Relaxed structures from a DFT study of H2O adsorbed on bare WC(0001), ending in W

They can include metastable forms and reference structures, such as a clean host or a free molecule. Learned potentials proposed many of the starting structures, and made any amorphous part.

A slab (C36H2OW48), relaxed in r2SCAN+rVV10 with the first 36 atoms held:
87
Lattice="10.0706 0 0 -5.0353 8.7213 0 0 0 25" pbc="T T F"
W 0 0 5
W 5.035 0 5
W 2.518 1.454 5
W 7.553 1.454 5
W 0 2.907 5
W 5.035 2.907 5
W -2.518 4.361 5
W 2.518 4.361 5
W 0 5.814 5
W 5.035 5.814 5
W -2.518 7.268 5
W 2.518 7.268 5
C 1.679 0 6.416
C 6.714 0 6.416
C -0.839 1.454 6.416
C 4.196 1.454 6.416
C 1.679 2.907 6.416
C 6.714 2.907 6.416
C -0.839 4.361 6.416
C 4.196 4.361 6.416
C -3.357 5.814 6.416
C 1.679 5.814 6.416
C -0.839 7.268 6.416
C 4.196 7.268 6.416
W 0 0 7.833
W 5.035 0 7.833
W 2.518 1.454 7.833
W 7.553 1.454 7.833
W 0 2.907 7.833
W 5.035 2.907 7.833
W -2.518 4.361 7.833
W 2.518 4.361 7.833
W 0 5.814 7.833
W 5.035 5.814 7.833
W -2.518 7.268 7.833
W 2.518 7.268 7.833
C 1.679 0.001 9.253
C 6.715 0.002 9.255
C -0.84 1.454 9.255
C 4.197 1.454 9.253
C 1.678 2.908 9.253
C 6.714 2.907 9.255
C -0.84 4.36 9.253
C 4.197 4.361 9.253
C -3.357 5.814 9.253
C 1.679 5.815 9.253
C -0.839 7.268 9.253
C 4.196 7.269 9.253
W 5.037 0.001 10.672
W 10.069 0.001 10.672
W 2.519 1.454 10.67
W 7.553 1.454 10.674
W -0.002 2.906 10.672
W 5.037 2.906 10.672
W 2.517 4.361 10.67
W 7.553 4.358 10.672
W -0.001 5.813 10.669
W 5.035 5.815 10.67
W -2.518 7.268 10.67
W 2.517 7.27 10.672
C 6.721 0.012 12.115
C 4.197 1.452 12.103
C 9.216 1.451 12.114
C 1.676 2.904 12.102
C 6.719 2.893 12.114
C -0.842 4.357 12.103
C 4.195 4.361 12.1
C 1.676 5.811 12.1
C 6.712 5.811 12.102
C -0.841 7.264 12.1
C 4.194 7.268 12.103
C -3.356 8.72 12.101
W 2.519 1.452 13.459
W 7.554 1.456 13.521
W 0.013 2.907 13.457
W 5.027 2.916 13.455
W -2.524 4.372 13.457
W 2.517 4.359 13.46
W -0.001 5.813 13.457
W 5.033 5.815 13.459
W -2.519 7.267 13.46
W 2.51 7.255 13.457
W -5.024 8.719 13.455
W -0.007 8.709 13.457
O 7.571 1.494 15.81
H 7.962 0.651 16.082
H 6.641 1.464 16.076

A slab (C36H2OW48), relaxed in rev-vdW-DF2 with the first 36 atoms held:
87
Lattice="10.1008 0 0 -5.0504 8.7475 0 0 0 25.075" pbc="T T F"
W 0 0 5.015
W 5.05 0 5.015
W 2.526 1.458 5.015
W 7.576 1.458 5.015
W 0 2.916 5.015
W 5.05 2.916 5.015
W -2.526 4.374 5.015
W 2.526 4.374 5.015
W 0 5.831 5.015
W 5.05 5.831 5.015
W -2.526 7.29 5.015
W 2.526 7.29 5.015
C 1.684 0 6.435
C 6.734 0 6.435
C -0.842 1.458 6.435
C 4.209 1.458 6.435
C 1.684 2.916 6.435
C 6.734 2.916 6.435
C -0.841 4.374 6.435
C 4.209 4.374 6.435
C -3.367 5.831 6.435
C 1.684 5.831 6.435
C -0.842 7.29 6.435
C 4.209 7.29 6.435
W 0 0 7.856
W 5.05 0 7.856
W 2.526 1.458 7.856
W 7.576 1.458 7.856
W 0 2.916 7.856
W 5.05 2.916 7.856
W -2.526 4.374 7.856
W 2.526 4.374 7.856
W 0 5.831 7.856
W 5.05 5.831 7.856
W -2.526 7.29 7.856
W 2.526 7.29 7.856
C 1.683 0.001 9.281
C 6.734 0.001 9.282
C -0.842 1.458 9.282
C 4.21 1.458 9.281
C 1.683 2.916 9.281
C 6.734 2.916 9.282
C -0.842 4.373 9.281
C 4.209 4.374 9.281
C -3.367 5.832 9.281
C 1.684 5.832 9.281
C -0.842 7.29 9.281
C 4.208 7.291 9.281
W -0.002 0.002 10.704
W 5.053 0.001 10.705
W 2.526 1.458 10.702
W 7.576 1.459 10.706
W -0.002 2.915 10.704
W 5.052 2.915 10.704
W 2.525 4.374 10.702
W 7.576 4.372 10.704
W -0.001 5.831 10.702
W 5.05 5.833 10.702
W -2.525 7.29 10.702
W 2.525 7.292 10.705
C 1.684 -0.001 12.137
C 4.21 1.457 12.14
C 1.682 2.914 12.139
C -0.844 4.37 12.14
C 4.207 4.374 12.137
C 1.681 5.829 12.137
C 6.733 5.83 12.139
C -0.843 7.286 12.137
C 4.207 7.291 12.14
C 6.742 0.014 12.152
C 9.244 1.456 12.15
C 6.74 2.902 12.151
W 2.527 1.457 13.499
W 0.013 2.917 13.497
W 5.042 2.925 13.495
W -2.531 4.386 13.497
W 2.525 4.373 13.499
W -0.001 5.831 13.497
W 5.049 5.832 13.499
W -2.526 7.29 13.499
W 2.519 7.277 13.497
W -5.039 8.745 13.496
W -0.008 8.736 13.497
W 7.577 1.46 13.555
O 7.59 1.493 15.858
H 7.965 0.625 16.118
H 6.643 1.471 16.11

A slab (C36H2OW48), relaxed in vdW-DF2 with the first 36 atoms held:
87
Lattice="10.3133 0 0 -5.1566 8.9315 0 0 0 25.6025" pbc="T T F"
W 0 0 5.12
W 5.156 0 5.12
W 2.579 1.489 5.12
W 7.735 1.489 5.12
W 0 2.977 5.12
W 5.156 2.977 5.12
W -2.579 4.466 5.12
W 2.579 4.466 5.12
W 0 5.954 5.12
W 5.156 5.954 5.12
W -2.579 7.443 5.12
W 2.579 7.443 5.12
C 1.719 0 6.571
C 6.876 0 6.571
C -0.859 1.489 6.571
C 4.297 1.489 6.571
C 1.719 2.977 6.571
C 6.876 2.977 6.571
C -0.859 4.466 6.571
C 4.297 4.466 6.571
C -3.438 5.954 6.571
C 1.72 5.954 6.571
C -0.859 7.443 6.571
C 4.297 7.443 6.571
W 0 0 8.022
W 5.156 0 8.022
W 2.579 1.489 8.022
W 7.735 1.489 8.022
W 0 2.977 8.022
W 5.156 2.977 8.022
W -2.579 4.466 8.022
W 2.579 4.466 8.022
W 0 5.954 8.022
W 5.156 5.954 8.022
W -2.579 7.443 8.022
W 2.579 7.443 8.022
C 1.719 0.001 9.473
C 6.876 0.002 9.476
C -0.86 1.489 9.475
C 4.298 1.489 9.474
C 1.719 2.978 9.473
C 6.876 2.977 9.475
C -0.86 4.465 9.473
C 4.298 4.466 9.473
C -3.438 5.955 9.473
C 1.719 5.955 9.473
C -0.859 7.444 9.473
C 4.297 7.444 9.474
W 5.159 0.001 10.925
W 10.311 0.001 10.924
W 2.579 1.489 10.922
W 7.735 1.489 10.928
W -0.002 2.976 10.924
W 5.159 2.976 10.924
W 2.578 4.466 10.922
W 7.735 4.463 10.924
W -0.001 5.954 10.921
W 5.156 5.955 10.922
W -2.578 7.443 10.922
W 2.578 7.446 10.925
C 6.883 0.013 12.401
C 4.298 1.487 12.388
C 9.439 1.487 12.4
C 1.717 2.975 12.386
C 6.881 2.963 12.4
C -0.862 4.463 12.388
C 4.296 4.466 12.385
C 1.717 5.952 12.385
C 6.874 5.952 12.386
C -0.861 7.44 12.385
C 4.295 7.443 12.388
C -3.438 8.931 12.385
W 2.58 1.488 13.775
W 7.736 1.49 13.833
W 0.014 2.979 13.773
W 5.148 2.986 13.772
W -2.584 4.479 13.773
W 2.579 4.465 13.776
W -0.001 5.953 13.773
W 5.155 5.955 13.775
W -2.579 7.443 13.776
W 2.572 7.429 13.774
W -5.145 8.929 13.772
W -0.009 8.92 13.774
O 7.759 1.538 16.228
H 8.164 0.706 16.539
H 6.831 1.52 16.53

A slab (C36H2OW48), relaxed in RPBE with the first 36 atoms held:
87
Lattice="10.1612 0 0 -5.0806 8.7998 0 0 0 25.225" pbc="T T F"
W 0 0 5.045
W 5.08 0 5.045
W 2.541 1.467 5.045
W 7.621 1.467 5.045
W 0 2.933 5.045
W 5.08 2.933 5.045
W -2.541 4.4 5.045
W 2.541 4.4 5.045
W 0 5.866 5.045
W 5.08 5.866 5.045
W -2.541 7.333 5.045
W 2.541 7.333 5.045
C 1.694 0 6.474
C 6.774 0 6.474
C -0.847 1.467 6.474
C 4.234 1.467 6.474
C 1.694 2.933 6.474
C 6.774 2.933 6.474
C -0.847 4.4 6.474
C 4.234 4.4 6.474
C -3.387 5.866 6.474
C 1.694 5.866 6.474
C -0.847 7.333 6.474
C 4.234 7.333 6.474
W 0 0 7.904
W 5.08 0 7.904
W 2.541 1.467 7.904
W 7.621 1.467 7.904
W 0 2.933 7.904
W 5.08 2.933 7.904
W -2.541 4.4 7.904
W 2.541 4.4 7.904
W 0 5.866 7.904
W 5.08 5.866 7.904
W -2.541 7.333 7.904
W 2.541 7.333 7.904
C 1.693 0.001 9.335
C 6.775 0.002 9.337
C -0.848 1.467 9.337
C 4.235 1.467 9.336
C 1.693 2.934 9.335
C 6.775 2.933 9.337
C -0.847 4.4 9.335
C 4.234 4.4 9.335
C -3.387 5.867 9.335
C 1.694 5.867 9.335
C -0.846 7.334 9.335
C 4.234 7.334 9.336
W -0.002 0.001 10.766
W 5.083 0.001 10.767
W 2.541 1.467 10.764
W 7.621 1.468 10.77
W -0.002 2.932 10.766
W 5.083 2.932 10.766
W 2.54 4.4 10.764
W 7.621 4.398 10.766
W -0.001 5.866 10.763
W 5.08 5.867 10.764
W -2.54 7.333 10.764
W 2.54 7.336 10.767
C 6.781 0.012 12.225
C 4.235 1.465 12.211
C 9.3 1.465 12.222
C 1.692 2.931 12.209
C 6.78 2.92 12.223
C -0.849 4.397 12.211
C 4.233 4.4 12.208
C 1.691 5.863 12.208
C 6.773 5.864 12.209
C -0.848 7.33 12.208
C 4.232 7.334 12.211
C -3.387 8.799 12.208
W 2.541 1.466 13.574
W 7.623 1.469 13.633
W 0.013 2.935 13.573
W 5.072 2.942 13.571
W -2.545 4.412 13.573
W 2.54 4.399 13.575
W -0.001 5.866 13.572
W 5.079 5.867 13.574
W -2.541 7.333 13.575
W 2.535 7.32 13.572
W -5.07 8.797 13.571
W -0.008 8.789 13.573
O 7.634 1.494 16.018
H 7.995 0.614 16.241
H 6.682 1.445 16.234
